Relaxed structures from a DFT study of rutile TiO2 with 2 Al for Ti and 1 O vacancy in 8 formula units; lowest arrangement found, (101) film strained 50% of the way to the lattice of IrO2

They can include metastable forms, forms that only their symmetry keeps from distorting, and reference structures, such as a clean host or a free molecule. Many lattices were held, and may come from another functional. Learned potentials proposed many of the starting structures, and made any amorphous part.

A crystal, started in the rutile structure (2 Al, 15 O and 6 Ti atoms), relaxed in PBEsol while clamped as a (101) film:
23
Lattice="4.6466 4.5836 -0.0694 4.4963 -4.4373 -0.101 -4.7147 -0.0904 -5.8159" pbc="T T T"
Ti 4.358 -0.001 -5.958
O -1.578 -1.402 -5.862
O 2.991 -1.332 -5.901
O 1.205 -3.136 -5.809
Ti -0.264 -0.122 -5.845
Al 2.114 2.195 -4.704
O 3.575 1.001 -4.527
O 0.882 3.613 -4.467
Al 2.157 -2.209 -4.388
O 0.78 -0.866 -4.381
O -0.966 0.884 -4.339
Ti 4.424 0.01 -3.053
O 1.277 -3.126 -3.018
O 3.092 -1.292 -3.04
Ti 0.269 0.331 -2.987
O 1.573 1.607 -3.038
O 3.635 -3.554 -1.626
Ti 2.092 -2.338 -1.602
O 0.842 -0.819 -1.558
O 5.431 -0.814 -1.594
O 3.65 0.994 -1.555
Ti 2.203 2.213 -1.226
O 5.955 1.43 -0.193
